Relaxed structures: BaTiO3/Ba0.5Sr0.5TiO3 on Ba0.5Sr0.5TiO3(001)

Each layer is strained to the substrate's lattice, and an alloy is one ordered cell. In a superlattice, the layers' middles were held while the interfaces relaxed.

Bulk BaTiO3, strained in its (001) plane, started from a⁻a⁻c⁻ tilts (BaTiO3), relaxed in r2SCAN:
{"group": "P4/mmm", "cell": {"a": 3.95, "c": 4.027}, "sites": [["Ba", "1d", 0.5, 0.5, 0.5], ["O", "1b", 0, 0, 0.5], ["O", "2f", 0, 0.5, 0], ["Ti", "1a", 0, 0, 0]]}

A superlattice of the two layers (18 Ba, 72 O, 6 Sr and 24 Ti atoms), relaxed in r2SCAN:
120
Lattice="5.586 0 0 0 5.586 0 0 0 47.8985" pbc="T T T"
Ti 0.001 0 0.002
O 1.384 1.407 0.013
O 4.199 1.407 0.014
Ti 2.794 2.793 0.002
O 1.384 4.179 0.013
O 4.199 4.178 0.014
O 0 0 1.973
Ba 2.793 0 1.974
Sr 0 2.793 1.98
O 2.792 2.793 1.973
Ti 0 0 3.949
O 1.374 1.419 3.949
O 4.211 1.419 3.949
Ti 2.793 2.793 3.949
O 1.374 4.167 3.949
O 4.211 4.167 3.949
Ba 2.793 0 5.924
O 5.585 0 5.923
Sr 0 2.793 5.924
O 2.793 2.793 5.923
Ti 0 0 7.898
O 1.375 1.418 7.898
O 4.211 1.418 7.899
Ti 2.793 2.793 7.898
O 1.375 4.168 7.898
O 4.211 4.168 7.898
O 0 0 9.873
Ba 2.793 0 9.873
Sr 0 2.793 9.873
O 2.793 2.793 9.873
Ti 0 0 11.847
O 1.375 1.418 11.848
O 4.211 1.418 11.847
Ti 2.793 2.793 11.847
O 1.375 4.168 11.848
O 4.211 4.168 11.847
O 0 0 13.822
Ba 2.793 0 13.822
Sr 0 2.793 13.822
O 2.793 2.793 13.822
Ti 0 0 15.802
O 1.376 1.418 15.801
O 4.211 1.418 15.801
Ti 2.793 2.793 15.802
O 1.375 4.168 15.801
O 4.211 4.168 15.801
O 0 0 17.78
Ba 2.793 0 17.781
Sr 0 2.793 17.78
O 2.793 2.793 17.78
Ti 0 0 19.76
O 1.375 1.418 19.758
O 4.212 1.419 19.758
Ti 2.793 2.793 19.76
O 1.375 4.167 19.758
O 4.212 4.168 19.758
O 0 0 21.738
Ba 2.793 0 21.738
Sr 0 2.793 21.734
O 2.793 2.793 21.738
Ti 0 0 23.715
O 1.386 1.408 23.702
O 4.201 1.407 23.703
Ti 2.793 2.793 23.715
O 1.386 4.179 23.702
O 4.201 4.178 23.703
O 0 0 25.736
Ba 2.793 0 25.736
Ba 0 2.793 25.731
O 2.793 2.793 25.736
Ti 0 0 27.753
O 1.397 1.396 27.752
O 4.189 1.396 27.751
Ti 2.793 2.793 27.753
O 1.397 4.19 27.752
O 4.189 4.19 27.751
O 0 0 29.769
Ba 2.793 0 29.77
Ba 0 2.793 29.77
O 2.793 2.793 29.769
Ti 0 0 31.789
O 1.396 1.397 31.788
O 4.189 1.396 31.789
Ti 2.793 2.793 31.789
O 1.397 4.19 31.788
O 4.19 4.189 31.789
O 0 0 33.803
Ba 2.793 0 33.803
Ba 0 2.793 33.803
O 2.793 2.793 33.803
Ti 0 0 35.816
O 1.396 1.397 35.817
O 4.189 1.396 35.816
Ti 2.793 2.793 35.816
O 1.397 4.19 35.817
O 4.19 4.189 35.816
O 0 0 37.83
Ba 2.793 0 37.83
Ba 0 2.793 37.83
O 2.793 2.793 37.83
Ti 0 0 39.844
O 1.396 1.397 39.843
O 4.189 1.396 39.843
Ti 2.793 2.793 39.844
O 1.396 4.19 39.843
O 4.189 4.189 39.843
O 0 0 41.856
Ba 2.793 0 41.856
Ba -0.001 2.793 41.857
O 2.792 2.793 41.856
Ti 5.585 0 43.872
O 1.396 1.396 43.871
O 4.188 1.396 43.871
Ti 2.792 2.793 43.872
O 1.396 4.19 43.871
O 4.188 4.19 43.871
Ba 2.792 0 45.883
O 5.585 0 45.881
Ba -0.001 2.793 45.887
O 2.792 2.793 45.881
